Relaxed structures from a DFT study of the reaction N-H* + SiH(NMe2)3 → N-SiH(NMe2)2* + HNMe2 (first ligand exchange) on AlN(10-10), with one NH2 on each top Al and one H on each top N

They can include metastable forms and reference structures, such as a clean host or a free molecule. Learned potentials proposed many of the starting structures, and made any amorphous part.

A slab (Al48C6H55N63Si), relaxed in r2SCAN+rVV10 with the first 72 atoms held:
173
Lattice="10.556 0 0 -4.6852 8.7729 0 0 0 32.5" pbc="T T F"
H 1.182 0.505 6
H 3.919 1.971 6
H 6.657 3.428 6
H -1.161 4.895 6
H 1.577 6.352 6
H 4.315 7.818 6
H 2.739 0.37 6.476
H 5.476 1.83 6.475
H 8.215 3.294 6.476
H 0.396 4.754 6.476
H 3.135 6.218 6.476
H 5.872 7.679 6.476
N 1.778 0.233 6.77
N 4.515 1.695 6.77
N 7.253 3.156 6.771
N -0.566 4.62 6.77
N 2.173 6.081 6.771
N 4.91 7.544 6.77
H 8.093 1.277 7.665
H 0.274 2.738 7.665
H 3.012 4.201 7.665
H 5.75 5.662 7.665
H -2.068 7.125 7.665
H 0.67 8.586 7.665
Al 1.391 0.721 8.49
Al 4.128 2.183 8.49
Al 6.866 3.645 8.49
Al -0.952 5.107 8.49
Al 1.786 6.569 8.49
Al 4.524 8.031 8.49
N 8.298 0.921 8.607
N 0.48 2.384 8.607
N 3.218 3.846 8.607
N 5.956 5.308 8.607
N -1.863 6.77 8.607
N 0.875 8.232 8.607
N 3.023 0.95 9.423
N 5.761 2.412 9.423
N -2.057 3.875 9.423
N 0.681 5.337 9.423
N 3.418 6.799 9.423
N -4.4 8.261 9.423
Al 6.633 0.752 9.457
Al 9.371 2.214 9.457
Al 1.553 3.676 9.457
Al 4.29 5.138 9.457
Al 7.028 6.6 9.457
Al -0.79 8.062 9.457
Al 0.003 0.001 11.213
N 6.924 0.212 11.232
Al 2.741 1.463 11.213
N -0.894 1.674 11.232
Al 5.479 2.925 11.213
N 1.843 3.136 11.232
Al -2.339 4.387 11.213
N 4.581 4.598 11.232
Al 0.398 5.849 11.213
N -3.237 6.06 11.232
Al 3.136 7.311 11.213
N -0.499 7.522 11.232
Al 5.278 0.001 12.131
N 1.648 0.213 12.116
Al 8.016 1.463 12.131
N 4.386 1.676 12.116
Al 0.198 2.925 12.131
N 7.124 3.138 12.116
Al 2.936 4.387 12.131
N -0.694 4.6 12.116
Al 5.673 5.849 12.131
N 2.043 6.062 12.116
Al -2.145 7.311 12.131
N 4.781 7.524 12.116
Al 1.37 0.733 13.905
N 8.295 0.945 13.92
Al 4.107 2.195 13.906
N 0.478 2.408 13.92
Al 6.844 3.657 13.906
N 3.214 3.869 13.921
Al -0.974 5.119 13.906
N 5.952 5.331 13.921
Al 1.764 6.58 13.906
N -1.866 6.793 13.92
Al 4.502 8.043 13.905
N 0.87 8.255 13.92
Al 6.648 0.733 14.819
N 3.015 0.944 14.807
Al -1.168 2.196 14.82
N 5.752 2.407 14.806
Al 1.57 3.658 14.824
N -2.066 3.868 14.805
Al 4.306 5.119 14.823
N 0.672 5.33 14.806
Al -3.511 6.582 14.822
N 3.409 6.792 14.803
Al -0.774 8.043 14.823
N -4.407 8.255 14.802
Al 10.541 0.023 16.576
N 6.927 0.22 16.607
Al 2.723 1.485 16.582
N -0.885 1.685 16.607
Al 5.46 2.948 16.581
N 1.852 3.146 16.615
Al 8.199 4.409 16.58
N 4.588 4.608 16.615
Al 0.38 5.872 16.581
N -3.229 6.069 16.613
Al 3.118 7.334 16.577
N -0.495 7.531 16.614
N 1.649 0.192 17.43
N 4.388 1.656 17.434
N 7.126 3.117 17.43
N -0.693 4.579 17.431
N 2.045 6.044 17.43
N 4.784 7.502 17.42
Al 8.035 1.451 17.534
Al 0.217 2.916 17.544
Al 2.955 4.382 17.547
Al 5.693 5.844 17.545
Al -2.127 7.302 17.547
Al 0.612 8.764 17.542
H 1.441 0.549 18.372
H 4.182 2.013 18.376
H 6.921 3.47 18.373
H -0.898 4.933 18.374
H 1.837 6.402 18.371
H 4.569 7.882 18.353
N 8.461 0.927 19.223
N 0.604 2.429 19.266
N 3.337 3.901 19.273
N 6.077 5.364 19.268
N -1.746 6.814 19.271
N 0.992 8.267 19.262
H 9.427 1.094 19.486
H 1.563 2.569 19.567
H 4.294 4.063 19.571
H 7.042 5.487 19.56
H -0.787 6.951 19.572
H 1.949 8.415 19.564
H 7.902 1.106 20.048
H -0.001 2.683 20.036
H 2.732 4.18 20.035
H 5.489 5.655 20.037
H -2.349 7.088 20.036
H 0.392 8.553 20.024
H 5.926 2.413 20.378
H 3.648 7.074 20.484
H 8.301 3.32 20.667
H 5.653 8.469 20.937
C 5.916 2.34 21.475
C 3.474 7.05 21.571
C 8.169 3.159 21.746
H 2.4 6.952 21.732
H 5.227 1.542 21.757
H 5.515 3.289 21.855
N 7.236 2.081 22.011
H 3.963 6.148 21.968
C 5.406 8.417 22.008
H -1.412 2.935 22.186
H 7.816 4.108 22.175
N 3.985 8.239 22.218
H 5.976 7.58 22.437
H -0.117 0.563 22.482
Si 7.653 0.668 22.905
H 1.66 8.747 23.073
N 8.48 1.221 24.304
H 7.479 3.061 24.351
H 4.8 8.185 24.637
C 8.154 2.468 24.966
C 9.303 0.363 25.134
H -1.498 3.062 25.156
H -0.285 0.835 25.346
H 7.668 2.291 25.935
H 8.82 0.159 26.099

A slab (Al48C6H55N63Si), relaxed in r2SCAN+rVV10 with the first 72 atoms held:
173
Lattice="10.556 0 0 -4.6852 8.7729 0 0 0 32.5" pbc="T T F"
H 1.182 0.505 6
H 3.919 1.971 6
H 6.657 3.428 6
H -1.161 4.895 6
H 1.577 6.352 6
H 4.315 7.818 6
H 2.739 0.37 6.476
H 5.476 1.83 6.475
H 8.215 3.294 6.476
H 0.396 4.754 6.476
H 3.135 6.218 6.476
H 5.872 7.679 6.476
N 1.778 0.233 6.77
N 4.515 1.695 6.77
N 7.253 3.156 6.771
N -0.566 4.62 6.77
N 2.173 6.081 6.771
N 4.91 7.544 6.77
H 8.093 1.277 7.665
H 0.274 2.738 7.665
H 3.012 4.201 7.665
H 5.75 5.662 7.665
H -2.068 7.125 7.665
H 0.67 8.586 7.665
Al 1.391 0.721 8.49
Al 4.128 2.183 8.49
Al 6.866 3.645 8.49
Al -0.952 5.107 8.49
Al 1.786 6.569 8.49
Al 4.524 8.031 8.49
N 8.298 0.921 8.607
N 0.48 2.384 8.607
N 3.218 3.846 8.607
N 5.956 5.308 8.607
N -1.863 6.77 8.607
N 0.875 8.232 8.607
N 3.023 0.95 9.423
N 5.761 2.412 9.423
N -2.057 3.875 9.423
N 0.681 5.337 9.423
N 3.418 6.799 9.423
N -4.4 8.261 9.423
Al 6.633 0.752 9.457
Al 9.371 2.214 9.457
Al 1.553 3.676 9.457
Al 4.29 5.138 9.457
Al 7.028 6.6 9.457
Al -0.79 8.062 9.457
Al 0.003 0.001 11.213
N 6.924 0.212 11.232
Al 2.741 1.463 11.213
N -0.894 1.674 11.232
Al 5.479 2.925 11.213
N 1.843 3.136 11.232
Al -2.339 4.387 11.213
N 4.581 4.598 11.232
Al 0.398 5.849 11.213
N -3.237 6.06 11.232
Al 3.136 7.311 11.213
N -0.499 7.522 11.232
Al 5.278 0.001 12.131
N 1.648 0.213 12.116
Al 8.016 1.463 12.131
N 4.386 1.676 12.116
Al 0.198 2.925 12.131
N 7.124 3.138 12.116
Al 2.936 4.387 12.131
N -0.694 4.6 12.116
Al 5.673 5.849 12.131
N 2.043 6.062 12.116
Al -2.145 7.311 12.131
N 4.781 7.524 12.116
Al 1.369 0.732 13.906
N 8.296 0.945 13.92
Al 4.107 2.195 13.905
N 0.477 2.407 13.92
Al 6.845 3.656 13.905
N 3.214 3.869 13.921
Al -0.974 5.118 13.905
N 5.952 5.331 13.92
Al 1.765 6.58 13.905
N -1.867 6.793 13.919
Al 4.502 8.043 13.905
N 0.872 8.255 13.919
Al 6.651 0.733 14.82
N 3.014 0.944 14.805
Al -1.168 2.195 14.823
N 5.752 2.406 14.805
Al 1.569 3.657 14.823
N -2.066 3.867 14.805
Al 4.307 5.118 14.823
N 0.672 5.329 14.803
Al -3.512 6.581 14.822
N 3.411 6.792 14.803
Al -0.773 8.044 14.819
N -4.408 8.254 14.805
Al 10.541 0.022 16.58
N 6.934 0.222 16.608
Al 2.724 1.484 16.581
N -0.886 1.683 16.615
Al 5.462 2.945 16.58
N 1.851 3.144 16.615
Al 8.199 4.408 16.58
N 4.589 4.605 16.614
Al 0.381 5.872 16.577
N -3.231 6.067 16.612
Al 3.119 7.333 16.577
N -0.493 7.531 16.607
N 1.65 0.193 17.43
N 4.389 1.652 17.432
N 7.126 3.116 17.431
N -0.693 4.58 17.429
N 2.045 6.04 17.423
N 4.784 7.501 17.43
Al 8.036 1.452 17.545
Al 0.217 2.918 17.546
Al 2.954 4.381 17.545
Al 5.693 5.839 17.547
Al -2.124 7.302 17.537
Al 0.616 8.76 17.541
H 1.444 0.545 18.373
H 4.184 2.008 18.374
H 6.92 3.468 18.375
H -0.899 4.941 18.369
H 1.83 6.409 18.36
H 4.575 7.863 18.369
N 1.033 8.242 19.236
N 8.429 0.963 19.264
N 0.598 2.438 19.273
N 3.334 3.902 19.27
N 6.075 5.347 19.271
N -1.747 6.81 19.259
H 2.006 8.374 19.497
H 9.385 1.114 19.568
H 1.556 2.6 19.568
H 4.296 4.043 19.564
H 7.039 5.479 19.562
H -0.801 6.997 19.578
H 7.817 1.195 20.035
H -0.005 2.722 20.035
H 2.738 4.182 20.037
H 5.485 5.64 20.038
H -2.368 7.095 20.005
H 0.482 8.474 20.057
H 3.054 0.934 20.416
H 5.346 2.032 20.624
H 0.562 5.468 20.63
C 3.115 0.796 21.504
H 1.857 6.327 21.471
H -1.713 5.476 21.639
C 0.949 5.741 21.622
C 5.312 1.789 21.694
H -2.167 8.692 21.768
N 4.486 0.625 21.937
H 6.332 1.604 22.036
H 2.643 1.675 21.968
H 1.219 4.81 22.143
H 4.933 2.68 22.218
N -0.025 6.495 22.385
C -1.255 5.761 22.595
Si 0.281 8.086 22.944
H 1.765 8.222 22.991
H -1.073 4.837 23.163
H -1.968 6.365 23.158
H 3.639 1.47 24.172
N -0.557 8.225 24.437
C 3.65 0.715 24.957
H -0.106 6.268 25.033
H 2.629 0.614 25.348
C -0.504 7.192 25.452
H 4.28 1.085 25.779
H -1.504 6.983 25.853
H 0.135 7.487 26.296

A slab (Al48C6H55N63Si), relaxed in r2SCAN+rVV10 with the first 72 atoms held:
173
Lattice="10.556 0 0 -4.6852 8.7729 0 0 0 32.5" pbc="T T F"
H 1.182 0.505 6
H 3.92 1.971 6
H 6.657 3.428 6
H -1.161 4.895 6
H 1.577 6.352 6
H 4.315 7.818 6
H 2.739 0.37 6.476
H 5.476 1.83 6.475
H 8.215 3.294 6.476
H 0.396 4.754 6.476
H 3.135 6.218 6.476
H 5.872 7.679 6.476
N 1.778 0.233 6.77
N 4.515 1.695 6.77
N 7.253 3.156 6.77
N -0.566 4.62 6.77
N 2.173 6.081 6.771
N 4.91 7.544 6.77
H 8.093 1.277 7.665
H 0.274 2.738 7.665
H 3.012 4.201 7.665
H 5.75 5.662 7.665
H -2.068 7.125 7.665
H 0.67 8.586 7.665
Al 1.391 0.721 8.49
Al 4.128 2.183 8.49
Al 6.866 3.645 8.49
Al -0.952 5.107 8.49
Al 1.786 6.569 8.49
Al 4.524 8.031 8.49
N 8.298 0.921 8.608
N 0.48 2.384 8.607
N 3.218 3.846 8.607
N 5.956 5.308 8.607
N -1.863 6.77 8.607
N 0.875 8.232 8.607
N 3.023 0.95 9.423
N 5.761 2.412 9.423
N -2.057 3.875 9.423
N 0.681 5.337 9.423
N 3.418 6.799 9.423
N -4.4 8.261 9.423
Al 6.633 0.752 9.457
Al 9.371 2.214 9.457
Al 1.553 3.676 9.457
Al 4.29 5.138 9.457
Al 7.028 6.6 9.457
Al -0.79 8.062 9.457
Al 0.003 0.001 11.213
N 6.924 0.212 11.232
Al 2.741 1.463 11.213
N -0.894 1.674 11.232
Al 5.479 2.925 11.213
N 1.844 3.136 11.232
Al -2.339 4.387 11.213
N 4.581 4.598 11.232
Al 0.398 5.849 11.213
N -3.237 6.06 11.232
Al 3.136 7.311 11.213
N -0.499 7.522 11.232
Al 5.278 0.001 12.131
N 1.648 0.214 12.116
Al 8.016 1.463 12.131
N 4.386 1.676 12.116
Al 0.198 2.925 12.131
N 7.124 3.138 12.116
Al 2.936 4.387 12.131
N -0.694 4.6 12.116
Al 5.673 5.849 12.131
N 2.043 6.062 12.116
Al -2.145 7.311 12.131
N 4.781 7.524 12.116
Al 1.369 0.732 13.906
N 8.296 0.945 13.92
Al 4.107 2.194 13.906
N 0.477 2.407 13.921
Al 6.845 3.657 13.906
N 3.215 3.869 13.921
Al -0.974 5.118 13.906
N 5.952 5.331 13.92
Al 1.764 6.58 13.906
N -1.867 6.793 13.92
Al 4.503 8.043 13.905
N 0.872 8.255 13.92
Al 6.651 0.733 14.82
N 3.014 0.944 14.806
Al -1.168 2.194 14.824
N 5.753 2.405 14.805
Al 1.57 3.657 14.824
N -2.066 3.867 14.806
Al 4.307 5.119 14.823
N 0.672 5.329 14.803
Al -3.512 6.581 14.823
N 3.411 6.792 14.802
Al -0.774 8.043 14.82
N -4.408 8.254 14.806
Al 10.542 0.021 16.582
N 6.934 0.221 16.608
Al 2.723 1.484 16.581
N -0.885 1.683 16.615
Al 5.462 2.946 16.58
N 1.851 3.144 16.614
Al 8.199 4.408 16.581
N 4.59 4.605 16.613
Al 0.382 5.87 16.577
N -3.231 6.068 16.613
Al 3.119 7.333 16.576
N -0.494 7.529 16.608
N 1.651 0.192 17.433
N 4.39 1.653 17.43
N 7.127 3.115 17.431
N -0.692 4.579 17.428
N 2.048 6.037 17.42
N 4.783 7.502 17.429
Al 8.037 1.452 17.545
Al 0.218 2.918 17.547
Al 2.956 4.38 17.546
Al 5.692 5.839 17.547
Al -2.125 7.3 17.543
Al 0.613 8.76 17.537
H 1.446 0.545 18.376
H 4.184 2.008 18.372
H 6.921 3.47 18.374
H -0.897 4.935 18.371
H 1.834 6.414 18.355
H 4.575 7.86 18.37
N 1.037 8.238 19.227
N 8.426 0.963 19.266
N 0.599 2.44 19.274
N 3.344 3.896 19.267
N 6.075 5.35 19.27
N -1.743 6.803 19.263
H 2.004 8.402 19.491
H 9.385 1.11 19.564
H 1.557 2.594 19.57
H 4.309 4.023 19.558
H 7.035 5.49 19.57
H -0.785 6.949 19.563
H 7.823 1.216 20.037
H -0.003 2.724 20.036
H 2.756 4.179 20.039
H 5.473 5.625 20.036
H -2.341 7.088 20.027
H 0.477 8.423 20.051
H 3.15 0.968 20.38
H 0.956 5.656 20.509
H 5.516 1.873 20.669
H 2.933 7.084 21.013
C 3.139 0.877 21.475
C 0.766 5.616 21.593
H 2.458 0.068 21.743
C 5.39 1.703 21.747
H -0.309 5.497 21.736
H 2.728 1.816 21.871
N 4.462 0.62 22.005
H 1.263 4.718 21.988
C 2.668 7.009 22.077
H 6.369 1.478 22.178
H 5.039 2.648 22.185
N 1.246 6.806 22.261
H 3.243 6.174 22.503
H 2.992 7.926 22.573
Si 0.195 7.993 22.921
H -1.105 7.28 23.063
H 4.631 1.616 24.346
N 0.982 8.568 24.334
H 2.001 6.777 24.709
C 5.323 1.051 24.969
H 6.216 1.668 25.138
C 1.813 7.738 25.183
H 2.779 8.221 25.381
H 4.847 0.889 25.946
H 1.334 7.554 26.155

A slab (Al48C4H48N62Si), relaxed in r2SCAN+rVV10 with the first 72 atoms held:
163
Lattice="10.556 0 0 -4.6852 8.7729 0 0 0 32.5" pbc="T T F"
H 1.182 0.505 6
H 3.919 1.971 6
H 6.657 3.428 6
H -1.161 4.895 6
H 1.577 6.352 6
H 4.315 7.818 6
H 2.739 0.37 6.476
H 5.476 1.83 6.475
H 8.215 3.294 6.476
H 0.396 4.754 6.476
H 3.135 6.218 6.476
H 5.872 7.679 6.476
N 1.778 0.233 6.77
N 4.515 1.695 6.77
N 7.253 3.156 6.771
N -0.566 4.62 6.77
N 2.173 6.081 6.771
N 4.91 7.544 6.77
H 8.093 1.277 7.665
H 0.274 2.738 7.665
H 3.012 4.201 7.665
H 5.75 5.662 7.665
H -2.068 7.125 7.665
H 0.67 8.586 7.665
Al 1.391 0.721 8.49
Al 4.128 2.183 8.49
Al 6.866 3.645 8.49
Al -0.952 5.107 8.49
Al 1.786 6.569 8.49
Al 4.524 8.031 8.49
N 8.298 0.921 8.607
N 0.48 2.384 8.607
N 3.218 3.846 8.607
N 5.956 5.308 8.607
N -1.863 6.77 8.607
N 0.875 8.232 8.607
N 3.023 0.95 9.423
N 5.761 2.412 9.423
N -2.057 3.875 9.423
N 0.681 5.337 9.423
N 3.418 6.799 9.423
N -4.4 8.261 9.423
Al 6.633 0.752 9.457
Al 9.371 2.214 9.457
Al 1.553 3.676 9.457
Al 4.29 5.138 9.457
Al 7.028 6.6 9.457
Al -0.79 8.062 9.457
Al 0.003 0.001 11.213
N 6.924 0.212 11.232
Al 2.741 1.463 11.213
N -0.894 1.674 11.232
Al 5.479 2.925 11.213
N 1.843 3.136 11.232
Al -2.339 4.387 11.213
N 4.581 4.598 11.232
Al 0.398 5.849 11.213
N -3.237 6.06 11.232
Al 3.136 7.311 11.213
N -0.499 7.522 11.232
Al 5.278 0.001 12.131
N 1.648 0.213 12.116
Al 8.016 1.463 12.131
N 4.386 1.676 12.116
Al 0.198 2.925 12.131
N 7.124 3.138 12.116
Al 2.936 4.387 12.131
N -0.694 4.6 12.116
Al 5.673 5.849 12.131
N 2.043 6.062 12.116
Al -2.145 7.311 12.131
N 4.781 7.524 12.116
Al 1.371 0.732 13.906
N 8.295 0.945 13.92
Al 4.107 2.194 13.907
N 0.477 2.406 13.919
Al 6.844 3.656 13.906
N 3.214 3.868 13.919
Al -0.975 5.118 13.905
N 5.952 5.33 13.918
Al 1.764 6.58 13.904
N -1.864 6.794 13.921
Al 4.503 8.044 13.904
N 0.872 8.255 13.92
Al 6.649 0.734 14.822
N 3.016 0.943 14.808
Al -1.168 2.194 14.823
N 5.752 2.406 14.808
Al 1.57 3.655 14.822
N 8.49 3.866 14.805
Al 4.308 5.117 14.821
N 0.671 5.328 14.803
Al -3.512 6.58 14.819
N 3.411 6.79 14.798
Al -0.772 8.043 14.825
N -4.407 8.255 14.803
Al 10.542 0.023 16.577
N 6.93 0.222 16.609
Al 2.727 1.48 16.585
N -0.884 1.684 16.613
Al 5.462 2.942 16.586
N 1.853 3.14 16.612
Al 8.198 4.406 16.581
N 4.59 4.603 16.61
Al 0.376 5.869 16.575
N -3.232 6.065 16.605
Al 3.119 7.337 16.567
N -0.491 7.531 16.62
N 1.65 0.189 17.432
N 4.391 1.648 17.442
N 7.128 3.115 17.437
N -0.692 4.577 17.428
N 2.046 6.04 17.411
N 4.781 7.502 17.416
Al 8.04 1.45 17.547
Al 0.221 2.916 17.547
Al 2.954 4.377 17.536
Al 5.691 5.843 17.539
Al -2.132 7.296 17.54
Al 0.617 8.762 17.557
H 1.448 0.536 18.378
H 4.179 2.014 18.381
H 6.924 3.46 18.383
H -0.903 4.929 18.371
H 1.861 6.378 18.36
H 4.577 7.871 18.355
N 8.442 0.931 19.252
N 0.598 2.444 19.272
N 3.35 3.92 19.256
N 6.061 5.38 19.268
N -1.766 6.771 19.252
N 1.082 8.325 19.281
H 2.103 8.287 19.332
H 4.299 4.133 19.546
H -0.807 6.908 19.55
H 9.391 1.105 19.566
H 1.561 2.527 19.581
H 7.029 5.485 19.555
H 7.811 1.085 20.029
H 0.004 2.72 20.042
H 2.734 4.112 20.034
H 5.483 5.705 20.032
H -2.342 7.093 20.02
H 1.091 5.961 20.421
H 3.873 0.668 20.649
Si 0.502 8.753 20.833
H 5.155 2.74 20.881
H 6.895 2.988 21.074
C 0.694 5.989 21.437
C 6.005 2.532 21.532
H -0.197 5.344 21.469
N 6.149 1.105 21.72
N 0.391 7.347 21.819
H 1.447 5.546 22.106
H 8.184 1.102 22.312
H 5.832 3.043 22.49
C 7.198 0.743 22.645
H 2.566 8.431 22.747
C -0.147 7.45 23.159
H -1.081 6.881 23.265
H -0.355 8.493 23.404
H 7.016 1.175 23.64
H 0.56 7.065 23.907

A slab (Al48C4H48N62Si), relaxed in r2SCAN+rVV10 with the first 72 atoms held:
163
Lattice="10.556 0 0 -4.6852 8.7729 0 0 0 32.5" pbc="T T F"
H 1.182 0.505 6
H 3.919 1.971 6
H 6.657 3.428 6
H -1.161 4.895 6
H 1.577 6.352 6
H 4.315 7.818 6
H 2.739 0.37 6.476
H 5.476 1.83 6.475
H 8.215 3.294 6.476
H 0.396 4.754 6.476
H 3.135 6.218 6.476
H 5.872 7.679 6.476
N 1.778 0.233 6.77
N 4.515 1.695 6.77
N 7.253 3.156 6.771
N -0.566 4.62 6.77
N 2.173 6.081 6.771
N 4.91 7.544 6.77
H 8.093 1.277 7.665
H 0.274 2.738 7.665
H 3.012 4.201 7.665
H 5.75 5.662 7.665
H -2.068 7.125 7.665
H 0.67 8.586 7.665
Al 1.391 0.721 8.49
Al 4.128 2.183 8.49
Al 6.866 3.645 8.49
Al -0.952 5.107 8.49
Al 1.786 6.569 8.49
Al 4.524 8.031 8.49
N 8.298 0.921 8.607
N 0.48 2.384 8.607
N 3.218 3.846 8.607
N 5.956 5.308 8.607
N -1.863 6.77 8.607
N 0.875 8.232 8.607
N 3.023 0.95 9.423
N 5.761 2.412 9.423
N -2.057 3.875 9.423
N 0.681 5.337 9.423
N 3.418 6.799 9.423
N -4.4 8.261 9.423
Al 6.633 0.752 9.457
Al 9.371 2.214 9.457
Al 1.553 3.676 9.457
Al 4.29 5.138 9.457
Al 7.028 6.6 9.457
Al -0.79 8.062 9.457
Al 0.003 0.001 11.213
N 6.924 0.212 11.232
Al 2.741 1.463 11.213
N -0.894 1.674 11.232
Al 5.479 2.925 11.213
N 1.843 3.136 11.232
Al -2.339 4.387 11.213
N 4.581 4.598 11.232
Al 0.398 5.849 11.213
N -3.237 6.06 11.232
Al 3.136 7.311 11.213
N -0.499 7.522 11.232
Al 5.278 0.001 12.131
N 1.648 0.213 12.116
Al 8.016 1.463 12.131
N 4.386 1.676 12.116
Al 0.198 2.925 12.131
N 7.124 3.138 12.116
Al 2.936 4.387 12.131
N -0.694 4.6 12.116
Al 5.673 5.849 12.131
N 2.043 6.062 12.116
Al -2.145 7.311 12.131
N 4.781 7.524 12.116
Al 1.37 0.732 13.905
N 8.295 0.944 13.919
Al 4.107 2.194 13.907
N 0.477 2.407 13.919
Al 6.844 3.656 13.905
N 3.214 3.868 13.92
Al -0.974 5.117 13.905
N 5.952 5.33 13.918
Al 1.764 6.581 13.904
N -1.864 6.793 13.921
Al 4.503 8.043 13.905
N 0.872 8.256 13.921
Al 6.65 0.734 14.822
N 3.015 0.942 14.806
Al -1.168 2.193 14.823
N 5.753 2.406 14.806
Al 1.569 3.655 14.822
N -2.065 3.866 14.804
Al 4.307 5.117 14.821
N 0.672 5.33 14.805
Al -3.512 6.58 14.819
N 3.409 6.791 14.801
Al -0.772 8.043 14.825
N -4.407 8.254 14.802
Al 10.543 0.021 16.578
N 6.931 0.224 16.61
Al 2.722 1.481 16.581
N -0.884 1.682 16.613
Al 5.462 2.945 16.583
N 1.851 3.142 16.612
Al 8.199 4.404 16.578
N 4.588 4.604 16.611
Al 0.378 5.869 16.578
N -3.232 6.063 16.605
Al 3.119 7.337 16.571
N -0.489 7.531 16.62
N 1.653 0.185 17.432
N 4.385 1.655 17.43
N 7.129 3.113 17.436
N -0.691 4.576 17.427
N 2.045 6.043 17.421
N 4.783 7.499 17.416
Al 0.22 2.915 17.546
Al 2.955 4.376 17.54
Al 5.691 5.841 17.54
Al -2.128 7.29 17.542
Al 0.613 8.772 17.547
Al 8.042 1.448 17.554
H 1.45 0.538 18.376
H 4.169 2.013 18.371
H 6.93 3.475 18.377
H -0.908 4.925 18.37
H 1.861 6.377 18.372
H 4.578 7.87 18.354
N 8.474 0.92 19.248
N 0.602 2.434 19.267
N 3.335 3.912 19.262
N 6.058 5.362 19.265
N -1.776 6.745 19.252
N 1.066 8.404 19.285
H 2.085 8.392 19.361
H 9.44 1.065 19.523
H 1.562 2.528 19.577
H 4.282 4.081 19.581
H 7.022 5.485 19.561
H -0.826 6.868 19.586
H 0.001 2.687 20.04
H 2.707 4.085 20.034
H 5.465 5.662 20.028
H -2.366 7.076 20.006
H 7.891 1.041 20.069
H 5.862 2.549 20.152
H 3.742 0.623 20.629
Si 5.09 0 20.812
H 1.652 6.24 20.758
C 6.112 2.494 21.213
H 7.098 2.959 21.339
H 0.261 5.291 21.312
C 0.93 6.127 21.569
N 6.116 1.114 21.66
H 5.379 3.111 21.755
N 0.194 7.354 21.759
H 1.485 5.839 22.474
H -1.503 6.472 22.645
C -0.785 7.287 22.817
H -1.347 8.221 22.875
C 6.434 0.985 23.067
H 7.438 1.376 23.271
H 1.727 8.709 23.36
H 5.731 1.539 23.709
H -0.322 7.113 23.8
